Relaxed structures from a DFT study of Cu on Al's site at the 1/2⟨110⟩ edge dislocation in Al (Fm-3m)

They can include metastable forms and reference structures, such as a clean host or a free molecule. Learned potentials proposed many of the starting structures, and made any amorphous part.

The defect in the perfect supercell (Al287Cu), relaxed in PBEsol with the first 48 atoms held:
288
Lattice="22.7141 0 0 11.357 20.8642 0 0 0 9.8355" pbc="T T T"
Al 5.679 6.955 0
Al 8.518 6.955 0
Al 11.357 6.955 0
Al 14.196 6.955 0
Al 9.937 2.318 0.82
Al 18.455 9.273 0.82
Al 21.294 9.273 0.82
Al 24.134 9.273 0.82
Al 21.294 16.228 0.82
Al 8.518 4.637 1.639
Al 11.357 4.637 1.639
Al 19.875 11.591 1.639
Al 22.714 11.591 1.639
Al 9.937 0 2.459
Al 7.098 6.955 2.459
Al 9.937 6.955 2.459
Al 12.777 6.955 2.459
Al 21.294 13.91 2.459
Al 17.036 9.273 3.279
Al 19.875 9.273 3.279
Al 22.714 9.273 3.279
Al 25.553 9.273 3.279
Al 9.937 4.637 4.098
Al 21.294 11.591 4.098
Al 5.679 6.955 4.918
Al 8.518 6.955 4.918
Al 11.357 6.955 4.918
Al 14.196 6.955 4.918
Al 9.937 2.318 5.737
Al 18.455 9.273 5.737
Al 21.294 9.273 5.737
Al 24.134 9.273 5.737
Al 21.294 16.228 5.737
Al 8.518 4.637 6.557
Al 11.357 4.637 6.557
Al 19.875 11.591 6.557
Al 22.714 11.591 6.557
Al 9.937 0 7.377
Al 7.098 6.955 7.377
Al 9.937 6.955 7.377
Al 12.777 6.955 7.377
Al 21.294 13.91 7.377
Al 17.036 9.273 8.196
Al 19.875 9.273 8.196
Al 22.714 9.273 8.196
Al 25.553 9.273 8.196
Al 9.937 4.637 9.016
Al 21.294 11.591 9.016
Al 5.673 -0.002 0
Al 11.359 0 0.002
Al 14.202 0 0.004
Al 17.037 6.953 0.002
Al 19.877 6.953 0.001
Al 22.715 6.954 0.002
Al 25.553 6.953 0
Al 19.873 13.91 -0.001
Al 22.714 13.911 0
Al 25.555 13.913 -0.001
Al 28.395 13.913 -0.001
Al 28.408 20.858 0.001
Al 1.413 2.308 0.818
Al 4.255 2.314 0.82
Al 7.096 2.317 0.82
Al 12.778 2.317 0.82
Al 15.621 2.315 0.821
Al 18.463 2.309 0.82
Al 21.296 2.304 0.817
Al 7.098 9.274 0.819
Al 9.937 9.274 0.819
Al 12.774 9.274 0.82
Al 15.615 9.274 0.819
Al 26.973 9.274 0.819
Al 12.777 16.227 0.819
Al 15.609 16.232 0.817
Al 18.452 16.229 0.817
Al 24.135 16.23 0.821
Al 26.977 16.232 0.82
Al 29.81 16.227 0.823
Al 9.936 16.27 0.791
Al 2.836 4.631 1.639
Al 5.677 4.634 1.639
Al 14.198 4.635 1.639
Al 17.04 4.632 1.641
Al 19.879 4.632 1.641
Al 22.713 4.632 1.64
Al 8.518 11.595 1.638
Al 11.354 11.596 1.637
Al 14.193 11.594 1.637
Al 17.033 11.593 1.638
Al 25.555 11.593 1.639
Al 28.395 11.594 1.639
Al 11.332 18.547 1.599
Al 14.178 18.544 1.634
Al 17.028 18.546 1.638
Al 19.872 18.545 1.638
Al 22.717 18.546 1.64
Al 25.56 18.547 1.642
Al 28.409 18.546 1.638
Al 31.259 18.548 1.603
Al 7.097 0 2.459
Al 12.778 0.001 2.462
Al 21.295 0.002 2.469
Al 4.258 6.954 2.459
Al 15.618 6.953 2.459
Al 18.458 6.952 2.46
Al 21.296 6.953 2.462
Al 24.133 6.953 2.46
Al 9.936 13.921 2.451
Al 12.771 13.912 2.456
Al 15.61 13.912 2.456
Al 18.452 13.911 2.458
Al 24.135 13.912 2.459
Al 26.977 13.914 2.459
Al 29.815 13.914 2.46
Al 12.763 20.856 2.453
Al 15.609 20.861 2.457
Al 26.979 20.862 2.461
Al 29.825 20.858 2.456
Al 2.835 2.313 3.278
Al 5.676 2.316 3.279
Al 8.517 2.317 3.28
Al 11.358 2.318 3.279
Al 14.199 2.316 3.281
Al 17.041 2.314 3.28
Al 19.878 2.314 3.281
Al 22.714 2.314 3.279
Al 5.679 9.274 3.277
Al 8.517 9.274 3.277
Al 11.355 9.274 3.277
Al 14.195 9.274 3.277
Al 11.352 16.236 3.264
Al 14.191 16.231 3.277
Al 17.031 16.23 3.276
Al 19.873 16.228 3.278
Al 22.714 16.227 3.278
Al 25.555 16.23 3.28
Al 28.397 16.231 3.283
Al 31.235 16.237 3.268
Al 4.257 4.634 4.099
Al 7.096 4.635 4.098
Al 12.778 4.636 4.098
Al 15.619 4.634 4.099
Al 18.459 4.635 4.1
Al 21.296 4.631 4.101
Al 24.132 4.635 4.099
Al 7.099 11.593 4.098
Al 9.935 11.597 4.096
Al 12.773 11.593 4.096
Al 15.612 11.594 4.097
Al 18.453 11.592 4.098
Al 24.135 11.593 4.098
Al 26.975 11.594 4.098
Al 12.764 18.546 4.096
Al 15.61 18.545 4.095
Al 18.452 18.546 4.097
Al 21.294 18.546 4.098
Al 24.136 18.547 4.099
Al 26.979 18.547 4.101
Al 29.824 18.546 4.101
Al 32.651 18.546 4.098
Al 5.676 -0.002 4.917
Al 8.517 0.001 4.918
Al 11.358 0 4.918
Al 14.2 -0.002 4.92
Al 17.037 6.954 4.92
Al 19.877 6.953 4.92
Al 22.715 6.954 4.92
Al 25.553 6.954 4.92
Al 8.518 13.914 4.917
Al 11.354 13.914 4.915
Al 14.19 13.914 4.916
Al 17.033 13.912 4.915
Al 19.873 13.911 4.918
Al 22.715 13.911 4.917
Al 25.555 13.912 4.918
Al 28.397 13.915 4.919
Al 11.354 20.855 4.929
Al 14.191 20.861 4.914
Al 28.397 20.861 4.919
Al 31.237 20.856 4.932
Al 1.416 2.314 5.737
Al 4.255 2.314 5.737
Al 7.096 2.316 5.737
Al 12.779 2.317 5.739
Al 15.621 2.316 5.741
Al 18.461 2.315 5.74
Al 21.295 2.306 5.745
Al 7.099 9.275 5.736
Al 9.936 9.275 5.735
Al 12.774 9.276 5.736
Al 15.614 9.275 5.737
Al 26.974 9.274 5.737
Al 9.936 16.227 5.727
Al 12.764 16.234 5.74
Al 15.61 16.23 5.735
Al 18.453 16.227 5.735
Al 24.134 16.228 5.737
Al 26.979 16.232 5.74
Al 29.825 16.236 5.744
Al 2.837 4.634 6.558
Al 5.677 4.635 6.558
Al 14.199 4.635 6.558
Al 17.039 4.633 6.559
Al 19.878 4.632 6.559
Al 22.714 4.633 6.559
Al 8.519 11.596 6.556
Al 11.353 11.596 6.556
Al 14.192 11.596 6.556
Al 17.034 11.593 6.557
Al 25.555 11.594 6.558
Al 28.396 11.597 6.558
Al 11.329 18.544 6.594
Al 14.179 18.546 6.558
Al 17.028 18.545 6.554
Al 19.871 18.547 6.556
Al 22.716 18.547 6.558
Al 25.56 18.546 6.558
Al 28.41 18.548 6.562
Al 31.257 18.545 6.597
Al 1.421 0.001 7.374
Al 7.096 -0.002 7.375
Al 12.779 -0.001 7.379
Al 18.454 0.001 7.377
Al 4.259 6.954 7.377
Al 15.617 6.954 7.377
Al 18.458 6.953 7.377
Al 21.295 6.954 7.378
Al 24.134 6.954 7.377
Al 9.935 13.924 7.379
Al 12.768 13.919 7.376
Al 15.611 13.913 7.375
Al 18.453 13.911 7.376
Al 24.135 13.911 7.377
Al 26.976 13.914 7.377
Al 29.819 13.92 7.378
Al 32.652 20.822 7.405
Al 15.611 20.86 7.376
Al 26.979 20.861 7.379
Al 2.836 2.315 8.197
Al 5.676 2.315 8.197
Al 8.517 2.317 8.196
Al 11.358 2.318 8.197
Al 14.2 2.317 8.2
Al 17.039 2.316 8.199
Al 19.881 2.304 8.198
Al 22.71 2.302 8.199
Al 5.679 9.275 8.196
Al 8.517 9.274 8.195
Al 11.354 9.275 8.195
Al 14.194 9.275 8.195
Al 14.18 16.234 8.196
Al 17.029 16.228 8.192
Al 19.872 16.228 8.195
Al 22.716 16.229 8.198
Al 25.558 16.23 8.197
Al 28.408 16.236 8.198
Al 11.33 16.265 8.207
Al 31.257 16.268 8.208
Al 4.258 4.634 9.017
Al 7.097 4.636 9.016
Al 12.777 4.636 9.017
Al 15.617 4.636 9.018
Al 18.46 4.632 9.017
Al 21.296 4.631 9.017
Al 24.131 4.632 9.015
Al 7.101 11.596 9.017
Al 9.935 11.597 9.015
Al 12.772 11.596 9.015
Al 15.614 11.592 9.014
Al 18.454 11.592 9.015
Al 24.134 11.592 9.016
Al 26.973 11.594 9.015
Al 12.724 18.545 9.017
Al 15.6 18.546 9.014
Al 18.448 18.546 9.013
Al 21.294 18.546 9.016
Al 24.14 18.546 9.018
Al 26.988 18.546 9.018
Al 29.864 18.547 9.015
Cu 32.651 18.544 9.016
Al 8.515 -0.001 9.834
Al 8.521 13.926 9.833
Al 11.351 13.924 9.834
Al 14.192 13.912 9.833
Al 17.031 13.911 9.832
Al 31.259 20.827 9.824
Al 34.045 20.824 9.824
Al 14.181 20.856 9.834
